Relaxed structures: P63/mcm Ti5Si3(10-10) on P63mc AlN(10-10)

2 cells of Ti5Si3(10-10) on 5 of AlN(10-10), with [0001] along [0001]; the film is strained by +4.2% and −2.6% in the plane and −1.1% along its normal. The learned potential PET-MAD placed the film on the substrate, for up to three pairs of terminations. DFT then relaxed up to 6 Å on each side of the interface, with the rest of the substrate held and the rest of the film rigid, and the same atoms of each slab alone.

The interface (70 Al, 70 N, 24 Si and 40 Ti atoms), relaxed in r2SCAN+rVV10:
204
Lattice="0 4.9718 0 -15.5079 0 0 0 0 43.2" pbc="T T F"
N -12.408 3.088 6.685
N -9.306 3.088 6.685
N -6.205 3.088 6.685
N -3.103 3.088 6.685
N -0.002 3.088 6.685
Al -12.409 4.838 6.881
Al -9.308 4.838 6.881
Al -6.206 4.838 6.881
Al -3.104 4.838 6.881
Al -0.003 4.838 6.881
N -13.96 0.605 7.514
N -10.858 0.605 7.514
N -7.757 0.605 7.514
N -4.655 0.605 7.514
N -1.553 0.605 7.514
Al -13.958 2.504 7.451
Al -10.856 2.504 7.451
Al -7.755 2.504 7.451
Al -4.653 2.504 7.451
Al -1.552 2.504 7.451
N -13.958 3.065 9.324
N -10.857 3.065 9.324
N -7.755 3.065 9.324
N -4.654 3.065 9.324
N -1.552 3.065 9.324
Al -13.958 4.949 9.36
Al -10.857 4.949 9.36
Al -7.755 4.949 9.36
Al -4.654 4.949 9.36
Al -1.552 4.949 9.36
N -12.408 0.586 10.21
N -9.306 0.586 10.21
N -6.205 0.586 10.21
N -3.103 0.586 10.21
N -0.002 0.586 10.21
Al -12.407 2.49 10.207
Al -9.306 2.49 10.207
Al -6.204 2.49 10.207
Al -3.103 2.49 10.207
Al -0.001 2.49 10.207
N -12.406 3.066 12.005
N -9.305 3.066 12.005
N -6.203 3.066 12.005
N -3.102 3.066 12.005
N 0 3.066 12.005
Al -12.406 4.963 12.005
Al -9.305 4.963 12.005
Al -6.203 4.963 12.005
Al -3.102 4.963 12.005
Al 0 4.963 12.005
N -13.957 0.58 12.9
N -10.855 0.58 12.9
N -7.754 0.58 12.9
N -4.652 0.58 12.9
N -1.551 0.58 12.9
Al -13.957 2.478 12.9
Al -10.855 2.478 12.9
Al -7.754 2.478 12.9
Al -4.652 2.478 12.9
Al -1.551 2.478 12.9
N -13.957 3.066 14.691
N -10.855 3.066 14.691
N -7.754 3.066 14.691
N -4.652 3.066 14.691
N -1.551 3.066 14.691
Al -13.957 4.963 14.691
Al -10.855 4.963 14.691
Al -7.754 4.963 14.691
Al -4.652 4.963 14.691
Al -1.551 4.963 14.691
N -12.406 0.58 15.586
N -9.305 0.58 15.586
N -6.203 0.58 15.586
N -3.102 0.58 15.586
N 0 0.58 15.586
Al -12.406 2.478 15.586
Al -9.305 2.478 15.586
Al -6.203 2.478 15.586
Al -3.102 2.478 15.586
Al 0 2.478 15.586
N -12.406 3.066 17.377
N -9.305 3.066 17.377
N -6.203 3.066 17.377
N -3.102 3.066 17.377
N 0 3.066 17.377
Al -12.406 4.963 17.377
Al -9.305 4.963 17.377
Al -6.203 4.963 17.377
Al -3.102 4.963 17.377
Al 0 4.963 17.377
N -13.957 0.58 18.272
N -10.855 0.58 18.272
N -7.754 0.58 18.272
N -4.652 0.58 18.272
N -1.551 0.58 18.272
Al -13.957 2.478 18.272
Al -10.855 2.478 18.272
Al -7.754 2.478 18.272
Al -4.652 2.478 18.272
Al -1.551 2.478 18.272
Al -4.66 0.001 20.049
N -7.754 3.057 20.04
N -4.657 3.085 20.039
Al -13.957 0 20.094
Al -1.551 0.018 20.077
N -10.848 3.045 20.072
N -13.95 3.068 20.067
N -1.566 3.088 20.076
Al -10.846 4.947 20.081
Al -7.761 4.948 20.055
N -6.208 0.581 20.93
Al -9.281 2.44 20.944
Al -6.203 2.467 20.905
N -9.291 0.544 20.994
N -12.388 0.561 21.005
N -3.121 0.63 20.956
N -0.013 0.603 20.996
Al -15.505 2.499 20.956
Al -12.403 2.461 20.967
Al -3.137 2.525 20.954
N -6.177 3.078 22.646
Al -3.181 0.105 22.743
N -9.231 3.007 22.724
N -0.012 3.12 22.727
Al -6.205 4.945 22.706
Al -0.037 0.041 22.834
N -12.386 3.034 22.767
N -3.22 3.167 22.77
Al -12.376 4.937 22.822
Al -9.228 4.895 22.811
Al -1.618 2.617 23.51
Al -10.82 2.38 23.588
Al -7.631 2.499 23.623
N -4.727 0.541 23.71
N -13.948 0.587 23.65
N -7.692 0.605 23.711
N -1.648 0.69 23.717
Al -4.759 2.45 23.745
Al -13.977 2.514 23.718
N -10.752 0.463 23.773
Ti -3.198 4.195 25.394
Ti -6.23 0.433 25.478
Ti -9.24 1.462 25.534
Ti -11.05 4.173 25.596
Ti -13.965 0.399 25.66
Ti -1.353 1.511 25.719
Ti -6.208 2.894 26.185
Si -3.861 1.695 26.417
Ti -13.974 2.865 26.42
Si -8.56 4.003 26.368
Si -0.738 4.043 26.433
Si -11.71 1.653 26.491
Si -7.741 1.542 27.712
Si -4.629 4.189 27.677
Si -12.411 4.212 27.838
Si -15.473 1.497 27.894
Ti -10.072 0.37 28.145
Ti -10.087 2.856 28.136
Ti -2.295 2.86 28.144
Ti -2.325 0.371 28.152
Ti -5.256 1.675 28.687
Ti -7.144 4.053 28.669
Ti -13.025 1.666 28.844
Ti -14.877 4.047 28.835
Si -10.906 1.633 30.306
Ti -8.169 1.593 30.259
Si -3.196 1.635 30.291
Ti -0.476 1.59 30.332
Ti -11.912 4.127 30.314
Si -9.191 4.083 30.287
Ti -4.215 4.126 30.251
Si -1.478 4.086 30.309
Ti -13.013 1.62 31.866
Ti -5.259 1.62 31.866
Ti -14.876 4.099 31.868
Ti -7.122 4.099 31.868
Ti -10.068 0.373 32.434
Ti -2.314 0.373 32.434
Ti -10.069 2.86 32.436
Ti -2.314 2.86 32.436
Si -15.491 1.615 32.793
Si -7.737 1.615 32.793
Si -12.399 4.105 32.795
Si -4.645 4.105 32.795
Si -11.6 1.613 34.169
Si -3.846 1.613 34.169
Si -8.539 4.101 34.168
Si -0.785 4.101 34.168
Ti -13.948 0.372 34.512
Ti -6.194 0.372 34.512
Ti -13.946 2.858 34.509
Ti -6.192 2.858 34.509
Ti -9.103 1.614 35.093
Ti -1.349 1.614 35.093
Ti -11.028 4.099 35.093
Ti -3.274 4.099 35.093
Si -14.825 1.619 36.642
Ti -12.187 1.618 36.586
Si -7.071 1.619 36.642
Ti -4.433 1.618 36.586
Si -13.063 4.103 36.636
Ti -7.952 4.103 36.584
Si -5.309 4.103 36.636
Ti -0.198 4.103 36.584

The strained slab of P63/mcm Ti5Si3(10-10) alone (24 Si and 40 Ti atoms), relaxed in r2SCAN+rVV10:
64
Lattice="0 4.9718 0 -15.5079 0 0 0 0 24" pbc="T T F"
Ti -9.059 1.627 6.526
Ti -1.304 1.627 6.526
Ti -11.101 4.113 6.526
Ti -3.347 4.113 6.526
Ti -13.956 0.384 6.96
Ti -6.202 0.384 6.96
Ti -13.956 2.87 6.961
Ti -6.202 2.87 6.961
Si -11.619 1.627 7.072
Si -3.865 1.627 7.072
Si -8.539 4.113 7.073
Si -0.785 4.113 7.073
Si -15.458 1.626 8.695
Si -7.704 1.626 8.695
Si -12.455 4.113 8.695
Si -4.701 4.113 8.695
Ti -10.08 0.384 8.932
Ti -2.326 0.384 8.932
Ti -10.08 2.87 8.931
Ti -2.326 2.87 8.931
Ti -12.995 1.627 9.553
Ti -5.241 1.627 9.553
Ti -14.918 4.112 9.554
Ti -7.165 4.112 9.554
Si -10.932 1.628 11.117
Ti -8.231 1.626 11.139
Si -3.178 1.628 11.117
Ti -0.477 1.626 11.139
Ti -11.929 4.114 11.14
Si -9.227 4.111 11.117
Ti -4.175 4.114 11.14
Si -1.474 4.111 11.117
Ti -13.026 1.63 12.694
Ti -5.272 1.63 12.694
Ti -14.888 4.109 12.696
Ti -7.134 4.109 12.696
Ti -10.08 0.383 13.262
Ti -2.326 0.383 13.262
Ti -10.081 2.871 13.264
Ti -2.327 2.871 13.264
Si -15.504 1.625 13.621
Si -7.75 1.625 13.621
Si -12.412 4.116 13.624
Si -4.658 4.116 13.624
Si -11.613 1.624 14.997
Si -3.858 1.624 14.997
Si -8.552 4.112 14.996
Si -0.798 4.112 14.996
Ti -13.961 0.382 15.34
Ti -6.207 0.382 15.34
Ti -13.959 2.869 15.338
Ti -6.205 2.869 15.338
Ti -9.116 1.625 15.922
Ti -1.362 1.625 15.922
Ti -11.04 4.11 15.922
Ti -3.287 4.11 15.922
Ti -12.2 1.629 17.414
Ti -4.446 1.629 17.414
Ti -7.964 4.114 17.413
Ti -0.21 4.114 17.413
Si -14.838 1.629 17.47
Si -7.084 1.629 17.47
Si -13.076 4.113 17.465
Si -5.322 4.113 17.465

The interface (70 Al, 70 N, 24 Si and 40 Ti atoms), relaxed in r2SCAN+rVV10:
204
Lattice="0 4.9718 0 -15.5079 0 0 0 0 43.2" pbc="T T F"
N -12.408 3.088 6.537
N -9.306 3.088 6.537
N -6.205 3.088 6.537
N -3.103 3.088 6.537
N -0.002 3.088 6.537
Al -12.409 4.838 6.733
Al -9.308 4.838 6.733
Al -6.206 4.838 6.733
Al -3.104 4.838 6.733
Al -0.003 4.838 6.733
Al -13.958 2.504 7.303
Al -10.856 2.504 7.303
Al -7.755 2.504 7.303
Al -4.653 2.504 7.303
Al -1.552 2.504 7.303
N -13.96 0.605 7.367
N -10.858 0.605 7.367
N -7.757 0.605 7.367
N -4.655 0.605 7.367
N -1.553 0.605 7.367
N -13.958 3.065 9.177
N -10.857 3.065 9.177
N -7.755 3.065 9.177
N -4.654 3.065 9.177
N -1.552 3.065 9.177
Al -13.958 4.949 9.213
Al -10.857 4.949 9.213
Al -7.755 4.949 9.213
Al -4.654 4.949 9.213
Al -1.552 4.949 9.213
N -12.408 0.586 10.063
N -9.306 0.586 10.063
N -6.205 0.586 10.063
N -3.103 0.586 10.063
N -0.002 0.586 10.063
Al -12.407 2.49 10.059
Al -9.306 2.49 10.059
Al -6.204 2.49 10.059
Al -3.103 2.49 10.059
Al -0.001 2.49 10.059
N -12.406 3.066 11.857
N -9.305 3.066 11.857
N -6.203 3.066 11.857
N -3.102 3.066 11.857
N 0 3.066 11.857
Al -12.406 4.963 11.857
Al -9.305 4.963 11.857
Al -6.203 4.963 11.857
Al -3.102 4.963 11.857
Al 0 4.963 11.857
N -13.957 0.58 12.753
N -10.855 0.58 12.753
N -7.754 0.58 12.753
N -4.652 0.58 12.753
N -1.551 0.58 12.753
Al -13.957 2.478 12.753
Al -10.855 2.478 12.753
Al -7.754 2.478 12.753
Al -4.652 2.478 12.753
Al -1.551 2.478 12.753
N -13.957 3.066 14.543
N -10.855 3.066 14.543
N -7.754 3.066 14.543
N -4.652 3.066 14.543
N -1.551 3.066 14.543
Al -13.957 4.963 14.543
Al -10.855 4.963 14.543
Al -7.754 4.963 14.543
Al -4.652 4.963 14.543
Al -1.551 4.963 14.543
N -12.406 0.58 15.439
N -9.305 0.58 15.439
N -6.203 0.58 15.439
N -3.102 0.58 15.439
N 0 0.58 15.439
Al -12.406 2.478 15.439
Al -9.305 2.478 15.439
Al -6.203 2.478 15.439
Al -3.102 2.478 15.439
Al 0 2.478 15.439
N -12.406 3.066 17.23
N -9.305 3.066 17.23
N -6.203 3.066 17.23
N -3.102 3.066 17.23
N 0 3.066 17.23
Al -12.406 4.963 17.23
Al -9.305 4.963 17.23
Al -6.203 4.963 17.23
Al -3.102 4.963 17.23
Al 0 4.963 17.23
N -13.957 0.58 18.125
N -10.855 0.58 18.125
N -7.754 0.58 18.125
N -4.652 0.58 18.125
N -1.551 0.58 18.125
Al -13.957 2.478 18.125
Al -10.855 2.478 18.125
Al -7.754 2.478 18.125
Al -4.652 2.478 18.125
Al -1.551 2.478 18.125
Al -1.539 0.004 19.947
N -13.969 3.072 19.905
N -10.864 3.065 19.895
N -7.739 3.064 19.897
N -4.646 3.073 19.907
N -1.544 3.071 19.928
Al -13.969 4.97 19.947
Al -10.857 4.96 19.918
Al -7.762 4.959 19.916
Al -4.651 4.968 19.916
Al -9.301 2.464 20.747
N -12.4 0.584 20.826
N -9.312 0.573 20.823
N -6.207 0.581 20.8
N -3.107 0.599 20.827
Al -15.493 2.489 20.834
Al -12.42 2.478 20.781
Al -6.19 2.473 20.793
Al -3.107 2.494 20.809
N -0.002 0.586 20.908
N -12.414 3.079 22.541
N -9.285 3.064 22.491
Al -3.122 0.023 22.625
N -15.47 3.081 22.623
N -6.185 3.076 22.573
N -3.118 3.107 22.604
Al -12.365 4.96 22.625
Al -6.236 4.952 22.585
Al -9.303 4.945 22.651
Al -0.029 0.009 22.769
Al -10.836 2.476 23.359
Al -7.744 2.451 23.392
Al -1.541 2.48 23.435
N -7.747 0.575 23.49
N -4.705 0.621 23.474
N -13.884 0.598 23.573
N -10.831 0.556 23.625
N -1.663 0.6 23.642
Al -13.898 2.533 23.626
Al -4.672 2.546 23.586
Si -5.125 0.327 25.255
Si -13.3 0.372 25.324
Ti -7.789 0.464 25.546
Si -8.451 2.973 25.607
Ti -10.836 4.14 25.583
Si -0.365 2.916 25.652
Ti -2.766 4.013 25.7
Ti -2.658 1.508 25.759
Ti -10.782 1.601 25.768
Ti -5.804 2.874 26.332
Ti -13.538 2.889 26.456
Ti -15.474 0.386 26.627
Si -9.789 0.287 27.811
Ti -4.785 0.34 27.839
Ti -12.555 0.409 27.844
Si -2.084 0.286 27.946
Si -3.749 2.829 27.859
Si -11.475 2.928 27.888
Ti -8.8 2.789 27.979
Ti -1.088 2.788 27.989
Ti -7.685 0.333 29.41
Ti -13.605 2.837 29.446
Ti -5.819 2.825 29.446
Ti -15.454 0.331 29.49
Ti -10.634 1.589 29.995
Ti -2.906 1.581 30.045
Ti -10.623 4.078 30.047
Ti -2.905 4.057 30.058
Si -12.972 0.34 30.406
Si -5.218 0.34 30.406
Si -8.302 2.825 30.404
Si -0.548 2.825 30.404
Si -9.094 0.34 31.772
Si -1.34 0.34 31.772
Si -12.181 2.823 31.773
Si -4.427 2.823 31.773
Ti -14.515 1.582 32.13
Ti -6.761 1.582 32.13
Ti -14.515 4.069 32.129
Ti -6.761 4.069 32.129
Ti -11.563 0.337 32.712
Ti -3.809 0.337 32.712
Ti -9.708 2.823 32.71
Ti -1.954 2.823 32.71
Ti -8.647 0.337 34.239
Ti -0.893 0.337 34.239
Ti -12.629 2.825 34.24
Ti -4.875 2.825 34.24
Si -13.643 0.34 34.267
Si -5.889 0.34 34.267
Si -15.387 2.827 34.268
Si -7.633 2.827 34.268
Ti -11.6 0.352 35.86
Ti -3.846 0.352 35.86
Ti -9.68 2.834 35.856
Ti -1.926 2.834 35.856
Ti -14.515 1.585 36.394
Ti -6.761 1.585 36.394
Ti -14.523 4.074 36.394
Ti -6.769 4.074 36.394
Si -9.099 0.351 36.745
Si -1.345 0.351 36.745
Si -12.184 2.838 36.747
Si -4.43 2.838 36.747

The strained slab of P63/mcm Ti5Si3(10-10) alone (24 Si and 40 Ti atoms), relaxed in r2SCAN+rVV10:
64
Lattice="0 4.9718 0 -15.5079 0 0 0 0 25.6" pbc="T T F"
Si -12.965 0.316 7.13
Si -5.211 0.317 7.13
Si -8.277 2.803 7.129
Si -0.523 2.802 7.129
Ti -10.62 1.558 7.494
Ti -2.866 1.558 7.495
Ti -10.622 4.045 7.496
Ti -2.869 4.045 7.495
Ti -15.438 0.316 8.033
Ti -7.684 0.317 8.033
Ti -13.559 2.802 8.032
Ti -5.805 2.803 8.032
Ti -12.454 0.314 9.635
Si -9.735 0.316 9.608
Ti -4.7 0.315 9.635
Si -1.982 0.315 9.608
Si -11.507 2.8 9.608
Ti -8.789 2.801 9.634
Si -3.753 2.801 9.608
Ti -1.035 2.801 9.634
Ti -15.41 0.315 11.17
Ti -7.656 0.315 11.17
Ti -13.585 2.801 11.171
Ti -5.832 2.801 11.171
Ti -10.621 1.558 11.751
Ti -2.867 1.558 11.751
Ti -10.621 4.044 11.751
Ti -2.868 4.044 11.751
Si -12.956 0.316 12.119
Si -5.202 0.316 12.119
Si -8.286 2.801 12.116
Si -0.532 2.801 12.116
Si -9.078 0.316 13.485
Si -1.324 0.316 13.485
Si -12.164 2.799 13.485
Si -4.41 2.799 13.485
Ti -14.499 1.558 13.843
Ti -6.745 1.558 13.843
Ti -14.499 4.045 13.841
Ti -6.745 4.045 13.841
Ti -11.547 0.313 14.424
Ti -3.793 0.313 14.424
Ti -9.692 2.799 14.422
Ti -1.938 2.799 14.422
Si -13.627 0.316 15.98
Ti -8.631 0.313 15.952
Si -5.873 0.316 15.98
Ti -0.877 0.313 15.952
Si -15.371 2.803 15.98
Ti -12.613 2.801 15.953
Si -7.617 2.803 15.98
Ti -4.859 2.801 15.953
Ti -11.584 0.328 17.573
Ti -3.83 0.328 17.573
Ti -9.664 2.81 17.568
Ti -1.91 2.81 17.568
Ti -14.499 1.562 18.106
Ti -6.745 1.562 18.106
Ti -14.507 4.05 18.107
Ti -6.753 4.05 18.107
Si -9.083 0.327 18.458
Si -1.329 0.327 18.458
Si -12.168 2.814 18.46
Si -4.414 2.814 18.46

The interface (70 Al, 70 N, 24 Si and 40 Ti atoms), relaxed in r2SCAN+rVV10:
204
Lattice="0 4.9718 0 -15.5079 0 0 0 0 43.2" pbc="T T F"
N -12.408 3.088 6.683
N -9.306 3.088 6.683
N -6.205 3.088 6.683
N -3.103 3.088 6.683
N -0.002 3.088 6.683
Al -12.409 4.838 6.88
Al -9.308 4.838 6.88
Al -6.206 4.838 6.88
Al -3.104 4.838 6.88
Al -0.003 4.838 6.88
Al -13.958 2.504 7.449
Al -10.856 2.504 7.449
Al -7.755 2.504 7.449
Al -4.653 2.504 7.449
Al -1.552 2.504 7.449
N -13.96 0.605 7.513
N -10.858 0.605 7.513
N -7.757 0.605 7.513
N -4.655 0.605 7.513
N -1.553 0.605 7.513
N -13.958 3.065 9.323
N -10.857 3.065 9.323
N -7.755 3.065 9.323
N -4.654 3.065 9.323
N -1.552 3.065 9.323
Al -13.958 4.949 9.359
Al -10.857 4.949 9.359
Al -7.755 4.949 9.359
Al -4.654 4.949 9.359
Al -1.552 4.949 9.359
N -12.408 0.586 10.209
N -9.306 0.586 10.209
N -6.205 0.586 10.209
N -3.103 0.586 10.209
N -0.002 0.586 10.209
Al -12.407 2.49 10.205
Al -9.306 2.49 10.205
Al -6.204 2.49 10.205
Al -3.103 2.49 10.205
Al -0.001 2.49 10.205
N -12.406 3.066 12.004
N -9.305 3.066 12.004
N -6.203 3.066 12.004
N -3.102 3.066 12.004
N 0 3.066 12.004
Al -12.406 4.963 12.004
Al -9.305 4.963 12.004
Al -6.203 4.963 12.004
Al -3.102 4.963 12.004
Al 0 4.963 12.004
N -13.957 0.58 12.899
N -10.855 0.58 12.899
N -7.754 0.58 12.899
N -4.652 0.58 12.899
N -1.551 0.58 12.899
Al -13.957 2.478 12.899
Al -10.855 2.478 12.899
Al -7.754 2.478 12.899
Al -4.652 2.478 12.899
Al -1.551 2.478 12.899
N -13.957 3.066 14.69
N -10.855 3.066 14.69
N -7.754 3.066 14.69
N -4.652 3.066 14.69
N -1.551 3.066 14.69
Al -13.957 4.963 14.69
Al -10.855 4.963 14.69
Al -7.754 4.963 14.69
Al -4.652 4.963 14.69
Al -1.551 4.963 14.69
N -12.406 0.58 15.585
N -9.305 0.58 15.585
N -6.203 0.58 15.585
N -3.102 0.58 15.585
N 0 0.58 15.585
Al -12.406 2.478 15.585
Al -9.305 2.478 15.585
Al -6.203 2.478 15.585
Al -3.102 2.478 15.585
Al 0 2.478 15.585
N -12.406 3.066 17.376
N -9.305 3.066 17.376
N -6.203 3.066 17.376
N -3.102 3.066 17.376
N 0 3.066 17.376
Al -12.406 4.963 17.376
Al -9.305 4.963 17.376
Al -6.203 4.963 17.376
Al -3.102 4.963 17.376
Al 0 4.963 17.376
N -13.957 0.58 18.271
N -10.855 0.58 18.271
N -7.754 0.58 18.271
N -4.652 0.58 18.271
N -1.551 0.58 18.271
Al -13.957 2.478 18.271
Al -10.855 2.478 18.271
Al -7.754 2.478 18.271
Al -4.652 2.478 18.271
Al -1.551 2.478 18.271
N -1.535 3.055 20.038
Al -10.86 0.001 20.068
Al -7.749 0.009 20.084
N -13.945 3.059 20.069
N -10.868 3.073 20.075
N -7.736 3.083 20.055
N -4.685 3.064 20.06
Al -1.544 4.948 20.053
Al -13.953 4.958 20.067
Al -4.671 4.963 20.076
N -3.109 0.566 20.934
N -0.003 0.553 20.941
Al -15.496 2.442 20.941
Al -9.289 2.498 20.92
Al -3.099 2.45 20.859
N -12.398 0.581 20.974
N -9.309 0.609 20.962
N -6.206 0.59 21.041
Al -12.42 2.477 20.999
Al -6.222 2.494 20.998
N -3.091 3.058 22.595
N -15.502 3.029 22.72
N -9.249 3.137 22.665
Al -3.068 4.928 22.728
Al -12.462 0.005 22.782
Al -9.318 0.04 22.764
N -12.439 3.082 22.85
N -6.214 3.102 22.847
Al -15.47 4.906 22.754
Al -6.234 0.039 22.883
Al -4.569 2.446 23.513
Al -10.792 2.539 23.521
Al -1.565 2.467 23.491
N -13.983 0.507 23.611
N -1.527 0.586 23.568
N -4.579 0.538 23.703
N -10.882 0.661 23.659
N -7.819 0.66 23.72
Al -14.064 2.325 23.745
Al -7.798 2.574 23.78
Si -11.359 0.86 25.49
Ti -1.458 0.626 25.572
Si -4.287 1.046 25.563
Ti -12.469 3.383 25.649
Ti -8.48 0.618 25.651
Si -9.823 3.114 25.709
Si -2.396 3.107 25.701
Ti -5.203 3.509 25.833
Ti -13.635 0.873 26.934
Ti -7.805 3.246 27.232
Ti -0.133 3.242 27.153
Ti -6.026 0.823 27.343
Ti -10.736 4.495 27.642
Ti -3.12 4.532 27.648
Ti -10.769 2.021 27.786
Ti -3.067 2.022 27.828
Si -0.675 0.733 28.024
Si -13.124 3.336 28.065
Si -8.466 0.756 28.2
Si -5.381 3.295 28.262
Si -12.349 0.748 29.423
Si -4.573 0.77 29.528
Si -9.266 3.291 29.497
Si -1.512 3.317 29.464
Ti -14.676 2.037 29.784
Ti -14.683 4.514 29.823
Ti -6.937 2.028 29.894
Ti -6.93 4.523 29.913
Ti -2.096 0.806 30.406
Ti -11.746 3.258 30.409
Ti -9.894 0.79 30.454
Ti -3.952 3.264 30.482
Ti -12.806 0.778 31.991
Si -7.786 0.793 31.991
Ti -5.052 0.778 31.991
Si -0.032 0.793 31.991
Si -13.827 3.274 31.991
Ti -8.805 3.284 31.992
Si -6.073 3.274 31.991
Ti -1.051 3.284 31.992
Ti -9.87 0.791 33.538
Ti -2.116 0.791 33.538
Ti -11.744 3.275 33.538
Ti -3.99 3.275 33.538
Ti -14.684 2.033 34.157
Ti -6.93 2.033 34.157
Ti -14.684 4.519 34.155
Ti -6.93 4.519 34.155
Si -12.32 0.79 34.441
Si -4.566 0.79 34.441
Si -9.293 3.279 34.442
Si -1.539 3.279 34.442
Si -13.144 3.277 35.945
Si -5.39 3.277 35.945
Si -8.467 0.79 35.951
Si -0.713 0.79 35.951
Ti -10.809 2.032 36.17
Ti -3.055 2.032 36.17
Ti -10.806 4.521 36.172
Ti -3.053 4.521 36.172
Ti -13.703 0.791 36.607
Ti -5.949 0.791 36.607
Ti -7.908 3.277 36.605
Ti -0.154 3.277 36.605

The strained slab of P63/mcm Ti5Si3(10-10) alone (24 Si and 40 Ti atoms), relaxed in r2SCAN+rVV10:
64
Lattice="0 4.9718 0 -15.5079 0 0 0 0 24" pbc="T T F"
Ti -8.999 0.628 6.55
Si -3.887 0.604 6.48
Si -11.642 0.893 6.479
Ti -1.245 0.866 6.55
Si -10.002 3.087 6.48
Ti -4.891 3.115 6.55
Ti -12.643 3.353 6.55
Si -2.249 3.378 6.479
Ti -5.965 0.704 8.044
Ti -13.72 0.791 8.044
Ti -7.924 3.19 8.044
Ti -0.17 3.277 8.044
Ti -3.068 1.99 8.586
Ti -10.822 4.476 8.585
Ti -10.822 1.99 8.677
Ti -3.068 4.476 8.676
Si -8.467 0.71 8.982
Si -0.713 0.784 8.982
Si -5.423 3.197 8.983
Si -13.177 3.27 8.982
Si -12.361 0.727 10.353
Si -4.607 0.765 10.354
Si -1.529 3.215 10.354
Si -9.283 3.253 10.354
Ti -14.688 2 10.71
Ti -6.956 1.981 10.71
Ti -14.71 4.486 10.711
Ti -6.934 4.467 10.711
Ti -2.141 0.746 11.3
Ti -9.894 0.751 11.3
Ti -11.749 3.229 11.3
Ti -3.995 3.235 11.3
Ti -12.822 0.736 12.854
Ti -5.068 0.736 12.854
Si -7.801 0.751 12.855
Si -0.047 0.751 12.855
Si -13.843 3.232 12.854
Ti -8.821 3.242 12.855
Si -6.089 3.232 12.854
Ti -1.067 3.242 12.855
Ti -9.886 0.749 14.401
Ti -2.132 0.749 14.401
Ti -11.76 3.233 14.401
Ti -4.006 3.233 14.401
Ti -14.7 1.991 15.021
Ti -6.946 1.991 15.021
Ti -14.7 4.476 15.018
Ti -6.946 4.476 15.018
Si -12.336 0.748 15.304
Si -4.582 0.748 15.304
Si -9.309 3.237 15.305
Si -1.555 3.237 15.305
Si -8.483 0.748 16.814
Si -0.729 0.748 16.814
Si -13.159 3.235 16.808
Si -5.405 3.235 16.808
Ti -10.824 1.99 17.034
Ti -3.07 1.99 17.034
Ti -10.822 4.479 17.035
Ti -3.068 4.479 17.035
Ti -13.719 0.749 17.471
Ti -5.965 0.749 17.471
Ti -7.923 3.235 17.468
Ti -0.169 3.235 17.468
